Relaxed surfaces of Ag2TaNbO6 (C2/m)

Miller indices refer to the conventional cell with roughly a = 9.6 Å, b = 8.4 Å, c = 7.2 Å, beta = 85.8°. A slab's termination, or an adsorbate's site, needn't be the most stable one. Unless it was free, the lattice is the bulk crystal's, which may come from another functional.

A (110) slab (8 Ag, 4 Nb, 24 O and 4 Ta atoms), relaxed in r2SCAN:
40
Lattice="6.3361 0 0 -0.413 7.1776 0 0 0 26.6967" pbc="T T F"
O 5.582 1.014 7.296
O 1.623 2.358 7.744
Ag 5.892 6.28 7.722
Ag 2.591 0.508 7.806
O 4.22 3.363 7.981
O 2.858 5.754 8.037
O 0.492 4.42 8.065
Ta 5.974 2.558 8.168
Nb 2.479 4.052 8.443
O 6.012 2.16 9.986
O 2.44 3.833 10.353
O 4.992 6.89 11.429
O 1.679 1.247 11.649
Nb 5.985 1.374 11.76
Ag 5.856 5.088 11.948
O 4.254 2.258 12.038
Ta 2.533 3.005 12.064
Ag 2.242 6.585 12.196
O 0.539 3.357 12.557
O 3.063 4.722 12.912
O 6.188 1.189 13.784
O 2.377 2.554 14.14
Ag 0.26 6.504 14.5
Ta 0.382 2.906 14.633
Ag 3.395 0.823 14.749
O 4.998 3.653 14.659
Nb 3.266 4.537 14.937
O 1.237 4.664 15.047
O 3.847 6.198 15.268
O 0.475 2.078 16.344
O 3.239 3.751 16.711
Nb 0.437 1.859 18.254
Ta 3.278 3.353 18.529
O 2.423 1.491 18.632
O 0.057 0.157 18.659
O 5.032 2.548 18.716
Ag 0.325 5.403 18.891
O 1.293 3.553 18.953
Ag 2.946 6.808 18.974
O 3.669 4.897 19.401

A (110) slab (8 Ag, 4 Nb, 24 O and 4 Ta atoms), relaxed in r2SCAN:
40
Lattice="6.3361 0 0 -0.413 7.1776 0 0 0 26.9953" pbc="T T F"
O 2.157 3.927 7.4
O 1.443 1.278 8.532
O 4.854 6.903 8.574
O 4.271 2.351 8.733
Ta 2.425 3.062 8.875
Nb 5.87 1.344 9.066
Ag 5.782 5.109 9.068
Ag 2.08 6.589 9.154
O 0.467 3.338 9.627
O 2.959 4.709 9.952
O 6.008 1.162 10.937
O 2.334 2.517 11.169
O 5.036 3.745 11.622
Ta 0.455 2.968 11.714
Ag 3.217 0.745 11.844
Nb 3.286 4.458 11.891
Ag 0.094 6.503 11.853
O 1.232 4.661 12.225
O 3.696 6.138 12.439
O 0.463 2.097 13.359
O 3.285 3.497 13.637
O -0.361 6.634 14.557
O 2.515 0.933 14.77
Nb 0.461 1.136 15.105
Ag 3.24 6.269 15.142
Ag 0.531 4.849 15.151
Ta 3.292 2.626 15.282
O 5.048 1.85 15.373
O 1.413 3.077 15.827
O 4.076 4.432 16.059
O 0.789 0.885 17.044
O 3.281 2.257 17.368
Ag 1.255 6.183 17.842
Ag 4.302 0.485 17.927
Nb 4.214 4.25 17.929
Ta 1.323 2.532 18.121
O 5.813 3.244 18.262
O 4.817 5.868 18.421
O 2.304 4.316 18.463
O 1.59 1.667 19.596

A (001) slab (8 Ag, 4 Nb, 24 O and 4 Ta atoms), relaxed in r2SCAN:
40
Lattice="6.3361 0 0 0.8321 6.2813 0 0 0 29.237" pbc="T T F"
O 4.701 3.987 7.758
Ag 4.18 1.927 7.956
O 4.482 0.261 9.259
Ag 1.67 2.21 9.324
O 0.871 4.36 9.321
Nb 5.234 4.575 9.367
O 5.242 2.765 10.304
O 3.469 4.741 10.292
O 0.735 0.643 10.639
Ta 1.772 4.922 11.022
Ta 5.051 1.081 11.097
O 6.055 5.343 11.418
O 3.317 1.185 11.806
O 1.543 3.22 11.884
Nb 1.581 1.432 12.685
O 5.885 1.505 12.832
O 2.266 5.695 12.812
Ag 5.108 4.49 13.093
O 2.046 1.797 14.373
Ag 4.897 0.793 14.645
Ag 1.445 4.765 14.592
O 4.296 3.761 14.864
Ag 1.234 1.067 16.144
O 6.794 4.052 16.405
O 4.909 6.144 16.425
Nb 4.761 4.126 16.552
O 4.799 2.338 17.353
O 3.025 4.373 17.431
O 0.288 0.215 17.819
Ta 1.291 4.476 18.14
Ta 4.57 0.636 18.215
O 5.607 4.914 18.598
O 2.873 0.816 18.945
O 1.1 2.792 18.933
Nb 1.108 0.983 19.87
O 5.471 1.197 19.916
Ag 4.672 3.347 19.913
O 1.861 5.297 19.978
Ag 2.162 3.631 21.281
O 1.641 1.571 21.479

A (10-1) slab (16 Ag, 8 Nb, 48 O and 8 Ta atoms), relaxed in r2SCAN:
80
Lattice="8.3516 0 0 0 12.369 0 0 0 28.1599" pbc="T T F"
Ag 0.292 4.839 8.249
O 0.13 6.99 8.386
O 0.744 2.773 8.878
O 4.229 11.699 9.221
O 7.047 12.15 9.556
O 1.43 12.329 9.614
O 6.955 9.263 9.686
O 1.434 9.388 9.715
Nb 8.244 1.444 9.895
O 6.581 2.346 9.935
Nb 0.08 7.932 9.89
Ag 4.476 1.439 10.047
Ta 5.862 10.782 10.016
Ta 2.552 10.914 10.015
Ag 6.737 4.424 10.293
Ag 1.848 4.281 10.366
O 4.192 9.586 10.453
O 7.014 6.552 10.642
O 1.487 6.635 10.728
O 3.884 3.425 11.008
O 0.358 1.608 11.664
O 5.803 11.048 11.86
O 2.691 11.132 11.862
O 8.322 8.109 12.156
Ag 0.112 3.535 12.548
Ta 6.697 6.782 12.541
Nb 4.17 9.613 12.482
O 5.524 5.331 12.635
Ta 1.645 6.838 12.622
O 5.519 8.274 12.578
Ag 5.785 0.697 12.676
Ag 2.389 0.756 12.749
Nb 4.124 3.894 12.742
O 2.728 8.418 12.72
O 2.899 5.489 12.865
O 0.028 5.648 13.038
Ag 8.335 10.002 13.083
O 5.502 2.699 13.442
O 2.696 2.808 13.549
O 0.087 11.831 14.01
O 4.261 10.437 14.092
O 6.871 7.091 14.554
O 1.326 7.2 14.66
Ag 4.158 12.266 15.019
O 4.204 4.251 15.064
O 7.075 4.41 15.238
O 6.904 1.48 15.382
Nb 8.3 6.004 15.361
Ag 6.565 9.143 15.354
Ag 1.61 9.202 15.426
O 1.343 1.626 15.526
Ta 5.821 3.06 15.481
O 1.349 4.568 15.467
Nb 8.347 0.286 15.62
Ta 2.521 3.117 15.562
Ag 4.288 6.363 15.555
O 4.147 1.789 15.946
O 6.868 11.136 16.24
O 1.628 11.22 16.242
O 4.533 8.29 16.439
O 8.06 6.474 17.095
O 5.663 3.264 17.374
O 2.839 3.346 17.461
O 0.017 0.313 17.65
Ag 6.024 5.618 17.737
Ag 2.562 5.474 17.81
Ag 0.301 8.46 18.055
Ta 6.728 11.353 18.087
Ta 1.686 11.486 18.087
Nb 4.257 1.967 18.212
O 2.406 7.552 18.168
Nb 4.069 8.454 18.208
O 5.611 0.511 18.388
O 2.78 0.636 18.417
O 5.606 9.939 18.488
O 2.872 10.118 18.547
O 0.053 10.569 18.882
O 4.92 7.125 19.224
O 4.307 2.908 19.717
Ag 4.469 5.059 19.854

A (11-1) slab (12 Ag, 6 Nb, 36 O and 6 Ta atoms), relaxed in r2SCAN with the first 24 atoms held:
60
Lattice="6.3361 0 0 -1.2451 9.7733 0 0 0 29.3964" pbc="T T F"
O 4.799 9.074 12.057
Ag 1.224 5.633 12.166
Ag 5.119 1.106 12.624
O 0.298 7.437 12.732
O 2.245 0.094 13.255
O 4.319 2.889 13.321
Ta 4.615 7.401 13.317
Ag 1.448 2.032 13.837
O 2.91 7.939 13.88
O 4.792 5.678 14.033
O 0.461 3.823 14.578
Nb 1.152 8.389 14.634
Nb 4.777 3.853 14.762
O -0.867 8.419 14.818
O 1.138 6.564 15.363
O 3.02 4.303 15.517
Ag 5.727 0.436 15.559
O 4.929 2.375 16.142
Ta 1.314 4.841 16.08
O 1.61 9.354 16.075
O 5.631 4.805 16.664
Ag 2.056 1.363 16.773
Ag 4.706 6.609 17.231
O 1.13 3.168 17.339
O 5.202 2.756 8.102
Ag 4.301 4.721 8.433
O 3.582 6.734 8.838
O 4.067 9.664 9.141
O 1.9 4.119 9.157
Ag 0.708 5.981 9.417
Ta 5.299 1.74 9.571
O -0.353 7.851 10.076
Nb 3.955 7.956 10.081
O 3.612 1.98 10.302
O 1.205 0.931 10.455
Nb 1.873 2.917 10.519
O -0.143 2.986 10.775
O 2.183 8.608 10.816
Ag 4.931 4.681 11.286
Ta 0.466 9.081 11.411
O 4.008 6.614 11.596
O 2.227 3.793 12.047
O 3.702 8.449 17.349
O 1.922 5.628 17.8
Ta 5.463 3.161 17.986
Ag 0.998 7.561 18.111
O 3.746 3.634 18.581
O -0.264 9.256 18.621
O 5.969 1.537 18.941
Nb 4.056 9.326 18.877
O 3.563 0.489 19.094
Nb 1.974 4.286 19.316
O -0.054 4.391 19.321
Ta 1.876 0.729 19.825
Ag 5.222 6.261 19.979
O 4.029 8.123 20.239
O 1.862 2.578 20.255
O 2.347 5.508 20.558
Ag 1.629 7.521 20.963
O 0.728 9.486 21.294
